Relaxed crystal structures

PbTeO3 (P41), relaxed in r2SCAN:
{"group": "P4_1", "cell": {"a": 5.363, "c": 11.996}, "sites": [["Pb", "4a", 0.7559, 0.7559, 0], ["Te", "4a", 0.2562, 0.2497, 0.0087], ["O", "4a", 0.1201, -0.0635, 0.0479], ["O", "4a", 0.4775, 0.1217, 0.9024], ["O", "4a", 0.018, 0.3857, 0.9113]]}

CsAsO3 (Pna21), relaxed in r2SCAN:
{"group": "Pna2_1", "cell": {"a": 13.987, "b": 6.565, "c": 4.773}, "sites": [["Cs", "4a", 0.1442, 0.4429, 0.704], ["As", "4a", 0.0719, -0.0456, 0.1523], ["O", "4a", 0.0409, -0.025, 0.7907], ["O", "4a", 0.1525, 0.1301, 0.2125], ["O", "4a", 0.0927, 0.7126, 0.2114]]}

BiSbO3 (P41), relaxed in r2SCAN:
{"group": "P4_1", "cell": {"a": 5.252, "c": 11.648}, "sites": [["Bi", "4a", 0.7652, 0.7571, 0], ["Sb", "4a", 0.2614, 0.2682, 0.0014], ["O", "4a", 0.1161, -0.0682, 0.0404], ["O", "4a", 0.4869, 0.1123, 0.8847], ["O", "4a", -0.0057, 0.3951, 0.8955]]}

BaTeO3 (P41), relaxed in r2SCAN:
{"group": "P4_1", "cell": {"a": 5.463, "c": 12.614}, "sites": [["Ba", "4a", 0.7458, 0.7633, 0], ["Te", "4a", 0.267, 0.2449, 0.0233], ["O", "4a", 0.1979, -0.0906, 0.0411], ["O", "4a", 0.5256, 0.2072, 0.9291], ["O", "4a", 0.0278, 0.3477, 0.9288]]}

BaTeO3 (P41), relaxed in r2SCAN:
{"group": "P4_1", "cell": {"a": 7.767, "c": 12.947}, "sites": [["Ba", "4a", 0.0381, 0.2314, 0], ["Ba", "4a", 0.26, 0.4562, 0.2428], ["Te", "4a", 0.0579, 0.2482, 0.5097], ["Te", "4a", 0.2389, 0.4848, 0.7592], ["O", "4a", 0.0336, 0.8646, 0.307], ["O", "4a", 0.1005, 0.6214, 0.6741], ["O", "4a", 0.1268, 0.8105, 0.9243], ["O", "4a", 0.2278, 0.2697, 0.4089], ["O", "4a", 0.3311, 0.6607, 0.4174], ["O", "4a", 0.3529, 0.4157, 0.0299]]}
